Relaxed surfaces of Zn3Ni5Ga2 (R-3m)

Miller indices refer to the conventional cell with roughly a = 4.0 Å, c = 24.8 Å. A slab's termination, or an adsorbate's site, needn't be the most stable one. Unless it was free, the lattice is the bulk crystal's, which may come from another functional.

A (11-20) slab (10 Ga, 25 Ni and 15 Zn atoms), relaxed in r2SCAN:
50
Lattice="7.0027 0 0 2.3342 8.2669 0 0 0 22.066" pbc="T T F"
Zn 0 0 6.848
Ga 4.664 1.668 6.859
Zn 2.317 3.312 6.86
Zn 7.02 4.955 6.86
Ga 4.673 6.599 6.859
Ni 2.378 0.787 7.124
Ni 6.963 2.475 7.132
Ni 4.668 4.133 7.097
Ni 2.373 5.792 7.132
Ni 6.959 7.48 7.124
Ni 5.833 0.835 9.016
Ga 1.167 1.65 9.009
Ni 3.496 2.461 9.009
Zn 5.826 3.342 9.05
Ni 1.167 4.133 8.976
Zn 3.511 4.925 9.05
Ni 5.841 5.806 9.009
Ga 8.17 6.617 9.009
Ni 3.504 7.432 9.016
Zn 3.501 0 9.081
Zn 0 0 11.033
Ni 2.309 0.861 11.033
Ga 4.659 1.654 11.033
Ni 7.006 2.445 11.033
Zn 2.323 3.354 11.033
Ni 4.668 4.133 11.033
Zn 7.013 4.912 11.033
Ni 2.33 5.822 11.033
Ga 4.678 6.613 11.033
Ni 7.028 7.406 11.033
Zn 3.501 0 12.985
Zn 5.826 3.342 13.016
Zn 3.511 4.925 13.016
Ni 5.833 0.835 13.05
Ga 1.167 1.65 13.057
Ni 3.496 2.461 13.057
Ni 1.167 4.133 13.09
Ni 5.841 5.806 13.057
Ga 8.17 6.617 13.057
Ni 3.504 7.432 13.05
Ni 2.378 0.787 14.942
Ni 6.963 2.475 14.934
Ni 2.373 5.792 14.934
Ni 6.959 7.48 14.942
Ni 4.668 4.133 14.969
Zn 0 0 15.218
Ga 4.664 1.668 15.207
Zn 2.317 3.312 15.206
Zn 7.02 4.955 15.206
Ga 4.673 6.599 15.207

A (11-20) slab with H added as an adsorbate (10 Ga, 1 H, 25 Ni and 15 Zn atoms), relaxed in r2SCAN with the first 30 atoms held:
51
Lattice="7.0027 0 0 2.3342 8.2669 0 0 0 22.066" pbc="T T F"
Zn 0 0 5.598
Ga 4.664 1.668 5.609
Zn 2.317 3.312 5.61
Zn 7.02 4.955 5.61
Ga 4.673 6.599 5.609
Ni 4.668 4.133 5.847
Ni 2.378 0.787 5.874
Ni 6.963 2.475 5.882
Ni 2.373 5.792 5.882
Ni 6.959 7.48 5.874
Ni 1.167 4.133 7.726
Zn 3.501 0 7.831
Ni 5.833 0.835 7.766
Ga 1.167 1.65 7.759
Ni 3.496 2.461 7.759
Zn 5.826 3.342 7.8
Zn 3.511 4.925 7.8
Ni 5.841 5.806 7.759
Ga 8.17 6.617 7.759
Ni 3.504 7.432 7.766
Zn 0 0 9.783
Ni 2.309 0.861 9.783
Ga 4.659 1.654 9.783
Ni 7.006 2.445 9.783
Zn 2.323 3.354 9.783
Ni 4.668 4.133 9.783
Zn 7.013 4.912 9.783
Ni 2.33 5.822 9.783
Ga 4.678 6.613 9.783
Ni 7.028 7.406 9.783
Zn 3.477 0.014 11.757
Ni 5.836 0.827 11.797
Ga 1.166 1.651 11.775
Ni 3.491 2.469 11.805
Zn 5.849 3.327 11.789
Ni 1.181 4.13 11.837
Zn 3.52 4.929 11.765
Ni 5.841 5.805 11.802
Ga 8.158 6.616 11.809
Ni 3.487 7.438 11.802
Ni 2.31 0.831 13.743
Ni 7.031 2.425 13.732
Ni 4.687 4.131 13.717
Ni 2.374 5.79 13.674
Ni 6.93 7.486 13.694
Ga 4.664 1.668 13.935
Zn 7.026 4.948 13.942
Ga 4.665 6.602 13.942
Zn 2.351 3.353 13.959
Zn 9.291 8.22 13.974
H 1.158 1.625 14.662

A (11-20) slab with H added as an adsorbate (10 Ga, 1 H, 25 Ni and 15 Zn atoms), relaxed in r2SCAN with the first 30 atoms held:
51
Lattice="7.0027 0 0 2.3342 8.2669 0 0 0 22.066" pbc="T T F"
Zn 0 0 5.598
Ga 4.664 1.668 5.609
Zn 2.317 3.312 5.61
Zn 7.02 4.955 5.61
Ga 4.673 6.599 5.609
Ni 4.668 4.133 5.847
Ni 2.378 0.787 5.874
Ni 6.963 2.475 5.882
Ni 2.373 5.792 5.882
Ni 6.959 7.48 5.874
Ni 1.167 4.133 7.726
Zn 3.501 0 7.831
Ni 5.833 0.835 7.766
Ga 1.167 1.65 7.759
Ni 3.496 2.461 7.759
Zn 5.826 3.342 7.8
Zn 3.511 4.925 7.8
Ni 5.841 5.806 7.759
Ga 8.17 6.617 7.759
Ni 3.504 7.432 7.766
Zn 0 0 9.783
Ni 2.309 0.861 9.783
Ga 4.659 1.654 9.783
Ni 7.006 2.445 9.783
Zn 2.323 3.354 9.783
Ni 4.668 4.133 9.783
Zn 7.013 4.912 9.783
Ni 2.33 5.822 9.783
Ga 4.678 6.613 9.783
Ni 7.028 7.406 9.783
Zn 3.501 0 11.728
Ni 5.834 0.843 11.806
Ga 1.167 1.646 11.801
Ni 3.497 2.469 11.81
Zn 5.828 3.342 11.769
Zn 3.509 4.925 11.769
Ni 5.839 5.798 11.81
Ga 8.17 6.621 11.801
Ni 3.503 7.424 11.806
Ni 1.167 4.133 11.85
Ni 2.376 0.786 13.685
Ni 6.981 2.46 13.676
Ni 2.356 5.807 13.676
Ni 6.961 7.481 13.685
Ni 4.668 4.133 13.772
Ga 4.659 1.66 13.935
Ga 4.678 6.607 13.935
Zn 0 0 13.972
Zn 2.323 3.309 13.954
Zn 7.014 4.958 13.954
H 4.668 4.133 15.238

A (11-20) slab with CH3 added as an adsorbate (1 C, 10 Ga, 3 H, 25 Ni and 15 Zn atoms), relaxed in r2SCAN with the first 30 atoms held:
54
Lattice="7.0027 0 0 2.3342 8.2669 0 0 0 22.066" pbc="T T F"
Zn 0 0 5.598
Ga 4.664 1.668 5.609
Zn 2.317 3.312 5.61
Zn 7.02 4.955 5.61
Ga 4.673 6.599 5.609
Ni 4.668 4.133 5.847
Ni 2.378 0.787 5.874
Ni 6.963 2.475 5.882
Ni 2.373 5.792 5.882
Ni 6.959 7.48 5.874
Ni 1.167 4.133 7.726
Zn 3.501 0 7.831
Ni 5.833 0.835 7.766
Ga 1.167 1.65 7.759
Ni 3.496 2.461 7.759
Zn 5.826 3.342 7.8
Zn 3.511 4.925 7.8
Ni 5.841 5.806 7.759
Ga 8.17 6.617 7.759
Ni 3.504 7.432 7.766
Zn 0 0 9.783
Ni 2.309 0.861 9.783
Ga 4.659 1.654 9.783
Ni 7.006 2.445 9.783
Zn 2.323 3.354 9.783
Ni 4.668 4.133 9.783
Zn 7.013 4.912 9.783
Ni 2.33 5.822 9.783
Ga 4.678 6.613 9.783
Ni 7.028 7.406 9.783
Zn 3.541 0.033 11.728
Ni 5.858 0.87 11.788
Ga 1.17 1.678 11.795
Ni 3.492 2.493 11.795
Zn 5.799 3.394 11.81
Ni 1.178 4.153 11.814
Zn 3.531 4.956 11.784
Ni 5.882 5.837 11.791
Ga 8.241 6.622 11.848
Ni 3.537 7.458 11.802
Ni 2.448 0.918 13.669
Ni 7.008 2.563 13.673
Ni 7.085 7.582 13.685
Ni 4.671 4.323 13.849
Ni 2.557 5.871 13.813
Zn 0.092 0.107 13.948
Ga 4.733 1.762 13.906
Zn 2.336 3.372 13.896
Zn 7.083 5.048 13.895
Ga 4.829 6.799 13.853
C 3.274 4.69 15.488
H 4.301 4.633 15.885
H 2.861 5.649 15.851
H 2.708 3.907 16.011

A (11-20) slab with CH3 added as an adsorbate (1 C, 10 Ga, 3 H, 25 Ni and 15 Zn atoms), relaxed in r2SCAN with the first 30 atoms held:
54
Lattice="7.0027 0 0 2.3342 8.2669 0 0 0 22.066" pbc="T T F"
Zn 0 0 5.598
Ga 4.664 1.668 5.609
Zn 2.317 3.312 5.61
Zn 7.02 4.955 5.61
Ga 4.673 6.599 5.609
Ni 4.668 4.133 5.847
Ni 2.378 0.787 5.874
Ni 6.963 2.475 5.882
Ni 2.373 5.792 5.882
Ni 6.959 7.48 5.874
Ni 1.167 4.133 7.726
Zn 3.501 0 7.831
Ni 5.833 0.835 7.766
Ga 1.167 1.65 7.759
Ni 3.496 2.461 7.759
Zn 5.826 3.342 7.8
Zn 3.511 4.925 7.8
Ni 5.841 5.806 7.759
Ga 8.17 6.617 7.759
Ni 3.504 7.432 7.766
Zn 0 0 9.783
Ni 2.309 0.861 9.783
Ga 4.659 1.654 9.783
Ni 7.006 2.445 9.783
Zn 2.323 3.354 9.783
Ni 4.668 4.133 9.783
Zn 7.013 4.912 9.783
Ni 2.33 5.822 9.783
Ga 4.678 6.613 9.783
Ni 7.028 7.406 9.783
Zn 3.433 0 11.781
Ni 5.807 0.801 11.789
Ga 1.146 1.623 11.799
Ni 3.478 2.451 11.794
Zn 5.855 3.285 11.809
Ni 1.172 4.098 11.826
Zn 3.504 4.903 11.751
Ni 5.811 5.77 11.793
Ga 8.124 6.583 11.804
Ni 3.462 7.407 11.801
Ni 4.627 4.048 13.702
Ni 2.319 5.683 13.657
Ni 6.84 7.398 13.695
Ni 2.185 0.738 13.813
Ni 6.996 2.283 13.803
Ga 4.603 1.579 13.886
Zn 2.303 3.263 13.924
Zn 6.963 4.867 13.898
Ga 4.594 6.506 13.932
Zn 9.187 8.08 13.897
C 1.332 1.914 15.479
H 1.724 0.956 15.859
H 7.301 1.989 15.856
H 1.894 2.689 16.018

A (1 0 -1 10) slab (10 Ga, 25 Ni and 15 Zn atoms), relaxed in r2SCAN:
50
Lattice="4.043 0 0 0 14.3023 0 0 0 22.131" pbc="T T F"
Zn 0 0.004 6.935
Ga 0 2.907 6.872
Zn 0 5.758 6.875
Ga 0 8.601 6.9
Zn 0 11.45 6.867
Ni 2.021 1.555 7.121
Ni 2.021 4.275 7.156
Ni 2.021 7.223 7.16
Ni 2.021 9.982 7.154
Ni 2.021 12.837 7.174
Zn 2.021 0.06 9.015
Ni 0 1.461 9.011
Ni 0 4.34 9.016
Ga 2.021 5.743 9.048
Ni 0 12.877 9.035
Zn 2.021 2.875 9.112
Ni 0 7.169 9.059
Zn 2.021 8.606 9.105
Ni 0 10.018 9.057
Ga 2.021 11.43 9.07
Ga 0 0.031 11.034
Zn 0 2.901 11.028
Ni 2.021 12.902 11.022
Ni 2.021 1.451 11.081
Ni 2.021 4.31 11.066
Zn 0 5.719 11.103
Ni 2.021 7.17 11.05
Ga 0 8.59 11.097
Ni 2.021 10.021 11.109
Zn 0 11.461 11.066
Zn 2.021 0.015 13.026
Zn 2.021 5.746 13.02
Ni 0 1.452 13.072
Ga 2.021 2.878 13.083
Ni 0 4.281 13.115
Ni 0 7.159 13.12
Zn 2.021 8.56 13.116
Ni 0 10.046 13.096
Ga 2.021 11.492 13.061
Ni 0 12.905 13.074
Ni 2.021 1.398 14.971
Ni 2.021 4.345 14.975
Ni 2.021 7.066 15.01
Ni 2.021 10.086 14.957
Ni 2.021 12.941 14.977
Ga 0 0.019 15.231
Zn 0 8.616 15.196
Zn 0 2.863 15.256
Ga 0 5.714 15.259
Zn 0 11.473 15.264

A (1 0 -1 10) slab with H added as an adsorbate (20 Ga, 1 H, 50 Ni and 30 Zn atoms), relaxed in r2SCAN with the first 60 atoms held:
101
Lattice="8.086 0 0 0 14.3023 0 0 0 22.131" pbc="T T F"
Ga 0 2.907 5.622
Ga 4.043 2.907 5.622
Zn 0 5.758 5.625
Zn 4.043 5.758 5.625
Ga 0 8.601 5.65
Ga 4.043 8.601 5.65
Zn 0 11.45 5.617
Zn 4.043 11.45 5.617
Zn 0 0.004 5.685
Zn 4.043 0.004 5.685
Ni 2.021 1.555 5.871
Ni 6.064 1.555 5.871
Ni 2.021 4.275 5.906
Ni 6.064 4.275 5.906
Ni 2.021 7.223 5.91
Ni 6.064 7.223 5.91
Ni 2.021 9.982 5.904
Ni 6.064 9.982 5.904
Ni 2.021 12.837 5.924
Ni 6.064 12.837 5.924
Zn 2.021 0.06 7.765
Zn 6.064 0.06 7.765
Ni 0 1.461 7.761
Ni 4.043 1.461 7.761
Ni 0 4.34 7.766
Ni 4.043 4.34 7.766
Ga 2.021 5.743 7.798
Ga 6.064 5.743 7.798
Ni 0 7.169 7.809
Ni 4.043 7.169 7.809
Ni 0 10.018 7.807
Ni 4.043 10.018 7.807
Ga 2.021 11.43 7.82
Ga 6.064 11.43 7.82
Ni 0 12.877 7.785
Ni 4.043 12.877 7.785
Zn 2.021 2.875 7.862
Zn 6.064 2.875 7.862
Zn 2.021 8.606 7.855
Zn 6.064 8.606 7.855
Ga 0 0.031 9.784
Ga 4.043 0.031 9.784
Ni 2.021 1.451 9.831
Ni 6.064 1.451 9.831
Zn 0 2.901 9.778
Zn 4.043 2.901 9.778
Ni 2.021 4.31 9.816
Ni 6.064 4.31 9.816
Ni 2.021 7.17 9.8
Ni 6.064 7.17 9.8
Ga 0 8.59 9.847
Ga 4.043 8.59 9.847
Zn 0 11.461 9.816
Zn 4.043 11.461 9.816
Ni 2.021 12.902 9.772
Ni 6.064 12.902 9.772
Zn 0 5.719 9.853
Zn 4.043 5.719 9.853
Ni 2.021 10.021 9.859
Ni 6.064 10.021 9.859
Zn 2.021 -0.001 11.794
Zn 6.064 0.024 11.773
Ni 0.004 1.459 11.817
Ni 4.039 1.459 11.817
Ga 2.021 2.878 11.836
Ga 6.064 2.882 11.83
Zn 2.021 5.745 11.768
Zn 6.064 5.746 11.772
Ni 0.001 10.051 11.846
Ni 4.042 10.051 11.846
Ga 2.021 11.498 11.782
Ga 6.064 11.489 11.814
Ni 4.046 12.899 11.827
Ni 8.083 12.899 11.827
Ni 0.001 4.28 11.865
Ni 4.042 4.28 11.865
Ni 0.005 7.156 11.867
Ni 4.038 7.156 11.867
Zn 2.021 8.581 11.897
Zn 6.064 8.552 11.857
Ni 2.021 1.389 13.725
Ni 6.064 1.412 13.721
Ni 2.021 4.346 13.727
Ni 6.064 4.34 13.727
Ni 6.064 10.057 13.701
Ni 2.021 10.175 13.745
Ni 6.064 12.961 13.723
Ni 2.021 7.054 13.762
Ni 6.064 7.072 13.759
Ni 2.021 12.885 13.774
Zn 0.013 8.615 13.94
Zn 4.03 8.615 13.94
Ga 0 0.025 13.973
Ga 4.043 0.025 13.973
Zn 0.003 2.868 14.013
Zn 4.04 2.868 14.013
Ga 4.047 5.713 14.012
Ga 8.082 5.713 14.012
Zn 4.103 11.474 14.022
Zn 8.026 11.474 14.022
H 2.021 11.512 14.721

A (1 0 -1 10) slab with CH3 added as an adsorbate (1 C, 20 Ga, 3 H, 50 Ni and 30 Zn atoms), relaxed in r2SCAN with the first 60 atoms held:
104
Lattice="8.086 0 0 0 14.3023 0 0 0 22.131" pbc="T T F"
Ga 0 2.907 5.622
Ga 4.043 2.907 5.622
Zn 0 5.758 5.625
Zn 4.043 5.758 5.625
Ga 0 8.601 5.65
Ga 4.043 8.601 5.65
Zn 0 11.45 5.617
Zn 4.043 11.45 5.617
Zn 0 0.004 5.685
Zn 4.043 0.004 5.685
Ni 2.021 1.555 5.871
Ni 6.064 1.555 5.871
Ni 2.021 4.275 5.906
Ni 6.064 4.275 5.906
Ni 2.021 7.223 5.91
Ni 6.064 7.223 5.91
Ni 2.021 9.982 5.904
Ni 6.064 9.982 5.904
Ni 2.021 12.837 5.924
Ni 6.064 12.837 5.924
Zn 2.021 0.06 7.765
Zn 6.064 0.06 7.765
Ni 0 1.461 7.761
Ni 4.043 1.461 7.761
Ni 0 4.34 7.766
Ni 4.043 4.34 7.766
Ga 2.021 5.743 7.798
Ga 6.064 5.743 7.798
Ni 0 7.169 7.809
Ni 4.043 7.169 7.809
Ni 0 10.018 7.807
Ni 4.043 10.018 7.807
Ga 2.021 11.43 7.82
Ga 6.064 11.43 7.82
Ni 0 12.877 7.785
Ni 4.043 12.877 7.785
Zn 2.021 2.875 7.862
Zn 6.064 2.875 7.862
Zn 2.021 8.606 7.855
Zn 6.064 8.606 7.855
Ga 0 0.031 9.784
Ga 4.043 0.031 9.784
Ni 2.021 1.451 9.831
Ni 6.064 1.451 9.831
Zn 0 2.901 9.778
Zn 4.043 2.901 9.778
Ni 2.021 4.31 9.816
Ni 6.064 4.31 9.816
Ni 2.021 7.17 9.8
Ni 6.064 7.17 9.8
Ga 0 8.59 9.847
Ga 4.043 8.59 9.847
Zn 0 11.461 9.816
Zn 4.043 11.461 9.816
Ni 2.021 12.902 9.772
Ni 6.064 12.902 9.772
Zn 0 5.719 9.853
Zn 4.043 5.719 9.853
Ni 2.021 10.021 9.859
Ni 6.064 10.021 9.859
Zn 2.038 0.022 11.771
Zn 6.081 0.012 11.781
Ni 0.017 1.454 11.818
Ni 4.062 1.454 11.818
Ga 2.038 2.877 11.832
Ga 6.081 2.875 11.828
Zn 6.074 5.724 11.755
Zn 2.032 5.785 11.825
Ni 0.006 10.045 11.838
Ni 4.049 10.045 11.841
Ga 6.075 11.515 11.785
Ni 0.034 12.908 11.813
Ni 4.044 12.909 11.817
Ni 0.026 4.272 11.852
Ni 4.051 4.272 11.857
Ni 4.059 7.156 11.861
Ni 8.082 7.158 11.858
Zn 2.028 8.554 11.864
Zn 6.08 8.567 11.875
Ga 2.034 11.441 11.89
Ni 2.062 1.404 13.726
Ni 6.105 1.407 13.723
Ni 2.065 4.336 13.729
Ni 6.104 4.322 13.723
Ni 6.124 7.006 13.742
Ni 6.122 10.162 13.687
Ni 6.107 12.932 13.73
Ni 2.064 12.982 13.726
Ni 2.107 9.913 13.846
Ni 2.101 7.194 13.891
Zn 4.237 8.609 13.891
Zn 8.047 8.611 13.92
Ga 0.033 0.027 13.982
Ga 4.093 0.025 13.983
Zn 0.043 2.861 14.014
Zn 4.082 2.859 14.015
Ga 0.061 5.695 13.966
Ga 4.082 5.701 13.986
Zn 0.078 11.487 13.972
Zn 4.066 11.482 13.989
C 1.621 8.607 15.49
H 2.172 9.497 15.849
H 2.181 7.736 15.876
H 0.671 8.61 16.039

A (1 0 -1 10) slab with CH3 added as an adsorbate (1 C, 20 Ga, 3 H, 50 Ni and 30 Zn atoms), relaxed in r2SCAN with the first 60 atoms held:
104
Lattice="8.086 0 0 0 14.3023 0 0 0 22.131" pbc="T T F"
Ga 0 2.907 5.622
Ga 4.043 2.907 5.622
Zn 0 5.758 5.625
Zn 4.043 5.758 5.625
Ga 0 8.601 5.65
Ga 4.043 8.601 5.65
Zn 0 11.45 5.617
Zn 4.043 11.45 5.617
Zn 0 0.004 5.685
Zn 4.043 0.004 5.685
Ni 2.021 1.555 5.871
Ni 6.064 1.555 5.871
Ni 2.021 4.275 5.906
Ni 6.064 4.275 5.906
Ni 2.021 7.223 5.91
Ni 6.064 7.223 5.91
Ni 2.021 9.982 5.904
Ni 6.064 9.982 5.904
Ni 2.021 12.837 5.924
Ni 6.064 12.837 5.924
Zn 2.021 0.06 7.765
Zn 6.064 0.06 7.765
Ni 0 1.461 7.761
Ni 4.043 1.461 7.761
Ni 0 4.34 7.766
Ni 4.043 4.34 7.766
Ga 2.021 5.743 7.798
Ga 6.064 5.743 7.798
Ni 0 7.169 7.809
Ni 4.043 7.169 7.809
Ni 0 10.018 7.807
Ni 4.043 10.018 7.807
Ga 2.021 11.43 7.82
Ga 6.064 11.43 7.82
Ni 0 12.877 7.785
Ni 4.043 12.877 7.785
Zn 2.021 2.875 7.862
Zn 6.064 2.875 7.862
Zn 2.021 8.606 7.855
Zn 6.064 8.606 7.855
Ga 0 0.031 9.784
Ga 4.043 0.031 9.784
Ni 2.021 1.451 9.831
Ni 6.064 1.451 9.831
Zn 0 2.901 9.778
Zn 4.043 2.901 9.778
Ni 2.021 4.31 9.816
Ni 6.064 4.31 9.816
Ni 2.021 7.17 9.8
Ni 6.064 7.17 9.8
Ga 0 8.59 9.847
Ga 4.043 8.59 9.847
Zn 0 11.461 9.816
Zn 4.043 11.461 9.816
Ni 2.021 12.902 9.772
Ni 6.064 12.902 9.772
Zn 0 5.719 9.853
Zn 4.043 5.719 9.853
Ni 2.021 10.021 9.859
Ni 6.064 10.021 9.859
Zn 6.076 0.039 11.761
Ni 0.027 1.466 11.807
Ni 4.052 1.466 11.814
Ga 2.039 2.882 11.832
Ga 6.082 2.885 11.825
Zn 2.039 5.738 11.764
Zn 6.081 5.748 11.774
Zn 6.076 8.533 11.838
Ni 0.005 10.045 11.839
Ni 4.048 10.044 11.846
Ga 2.027 11.494 11.813
Ga 6.079 11.489 11.815
Ni 0.003 12.904 11.821
Ni 4.057 12.909 11.827
Zn 2.034 14.288 11.824
Ni 0.019 4.281 11.862
Ni 4.063 4.281 11.863
Ni 0.033 7.152 11.859
Ni 4.045 7.151 11.864
Zn 2.035 8.604 11.934
Ni 2.07 1.417 13.728
Ni 6.109 1.431 13.718
Ni 2.066 4.341 13.73
Ni 6.109 4.338 13.727
Ni 6.128 10.001 13.68
Ni 6.133 13.006 13.706
Ni 2.067 7.026 13.758
Ni 6.112 7.076 13.763
Ni 2.12 10.223 13.831
Ni 2.104 12.857 13.843
Ga 0.059 0.054 13.94
Zn 0.073 8.595 13.914
Zn 4.079 8.599 13.929
Zn 4.235 11.482 13.937
Ga 4.094 0.046 13.961
Zn 0.047 2.876 14.018
Zn 4.086 2.877 14.02
Ga 0.037 5.706 14.013
Ga 4.098 5.709 14.013
Zn 8.057 11.473 13.965
C 1.648 11.459 15.508
H 2.192 10.565 15.865
H 2.205 12.327 15.893
H 0.696 11.457 16.054

A (1 0 -1 10) slab with CH3 added as an adsorbate (1 C, 20 Ga, 3 H, 50 Ni and 30 Zn atoms), relaxed in r2SCAN with the first 60 atoms held:
104
Lattice="8.086 0 0 0 14.3023 0 0 0 22.131" pbc="T T F"
Ga 0 2.907 5.622
Ga 4.043 2.907 5.622
Zn 0 5.758 5.625
Zn 4.043 5.758 5.625
Ga 0 8.601 5.65
Ga 4.043 8.601 5.65
Zn 0 11.45 5.617
Zn 4.043 11.45 5.617
Zn 0 0.004 5.685
Zn 4.043 0.004 5.685
Ni 2.021 1.555 5.871
Ni 6.064 1.555 5.871
Ni 2.021 4.275 5.906
Ni 6.064 4.275 5.906
Ni 2.021 7.223 5.91
Ni 6.064 7.223 5.91
Ni 2.021 9.982 5.904
Ni 6.064 9.982 5.904
Ni 2.021 12.837 5.924
Ni 6.064 12.837 5.924
Zn 2.021 0.06 7.765
Zn 6.064 0.06 7.765
Ni 0 1.461 7.761
Ni 4.043 1.461 7.761
Ni 0 4.34 7.766
Ni 4.043 4.34 7.766
Ga 2.021 5.743 7.798
Ga 6.064 5.743 7.798
Ni 0 7.169 7.809
Ni 4.043 7.169 7.809
Ni 0 10.018 7.807
Ni 4.043 10.018 7.807
Ga 2.021 11.43 7.82
Ga 6.064 11.43 7.82
Ni 0 12.877 7.785
Ni 4.043 12.877 7.785
Zn 2.021 2.875 7.862
Zn 6.064 2.875 7.862
Zn 2.021 8.606 7.855
Zn 6.064 8.606 7.855
Ga 0 0.031 9.784
Ga 4.043 0.031 9.784
Ni 2.021 1.451 9.831
Ni 6.064 1.451 9.831
Zn 0 2.901 9.778
Zn 4.043 2.901 9.778
Ni 2.021 4.31 9.816
Ni 6.064 4.31 9.816
Ni 2.021 7.17 9.8
Ni 6.064 7.17 9.8
Ga 0 8.59 9.847
Ga 4.043 8.59 9.847
Zn 0 11.461 9.816
Zn 4.043 11.461 9.816
Ni 2.021 12.902 9.772
Ni 6.064 12.902 9.772
Zn 0 5.719 9.853
Zn 4.043 5.719 9.853
Ni 2.021 10.021 9.859
Ni 6.064 10.021 9.859
Zn 2.022 0.027 11.767
Zn 6.065 0.017 11.777
Ni 4.044 1.458 11.819
Ni 8.085 1.458 11.819
Ga 2.022 2.878 11.832
Ga 6.065 2.879 11.828
Zn 2.022 5.735 11.763
Zn 6.065 5.745 11.77
Ni 0.005 10.047 11.837
Ni 4.04 10.047 11.837
Ga 2.022 11.473 11.842
Ga 6.065 11.501 11.801
Ni 0.011 12.902 11.829
Ni 4.032 12.902 11.829
Ni -0.001 4.276 11.863
Ni 4.044 4.276 11.863
Ni 0.014 7.158 11.869
Ni 4.03 7.158 11.869
Zn 6.065 8.548 11.857
Zn 2.022 8.59 11.914
Ni 2.02 1.406 13.724
Ni 6.063 1.41 13.721
Ni 2.02 4.332 13.728
Ni 6.063 4.334 13.725
Ni 2.02 7.025 13.749
Ni 6.064 10.081 13.678
Ni 2.02 12.982 13.711
Ni 6.063 12.951 13.732
Ni 6.063 7.055 13.763
Zn 4.062 8.603 13.916
Zn 8.065 8.603 13.918
Ni 2.021 10.111 13.904
Ga 4.047 0.036 13.984
Ga 8.079 0.036 13.984
Zn 0 2.865 14.019
Zn 4.041 2.865 14.019
Ga 4.046 5.698 14.013
Ga 8.08 5.698 14.013
Zn 4.067 11.482 13.976
Zn 8.06 11.483 13.976
C 2.036 10.274 15.874
H 2.032 9.252 16.258
H 1.161 10.793 16.272
H 2.918 10.784 16.269
